Relaxed surfaces of KIr2O4 (P21/m)

Miller indices refer to the conventional cell with roughly a = 5.4 Å, b = 6.3 Å, c = 6.5 Å, beta = 106.2°. A slab's termination, or an adsorbate's site, needn't be the most stable one. Unless it was free, the lattice is the bulk crystal's, which may come from another functional.

A (001) slab (8 Ir, 4 K and 16 O atoms), relaxed in r2SCAN:
28
Lattice="5.4529 0 0 0 6.2996 0 0 0 27.5608" pbc="T T F"
K 2.911 1.575 8.034
O 4.757 1.575 9.772
O 2.003 3.168 9.783
O 2.003 6.281 9.783
O 4.741 4.725 9.896
Ir 3.829 0.007 10.739
Ir 1.102 1.575 10.715
Ir 3.829 3.142 10.739
Ir 1.109 4.725 10.735
O 0.209 0.015 11.678
O 2.908 1.575 11.653
O 0.209 3.135 11.678
O 2.911 4.725 11.654
K 4.661 4.725 13.683
K 1.357 1.575 13.878
O 3.107 1.575 15.907
O 0.356 3.165 15.882
O 3.109 4.725 15.908
O 0.356 6.285 15.882
Ir 4.909 1.575 16.825
Ir 2.189 3.157 16.821
Ir 4.915 4.725 16.846
Ir 2.189 6.292 16.821
O 1.277 1.575 17.665
O 4.015 0.018 17.778
O 4.015 3.132 17.778
O 1.261 4.725 17.789
K 3.107 4.725 19.527
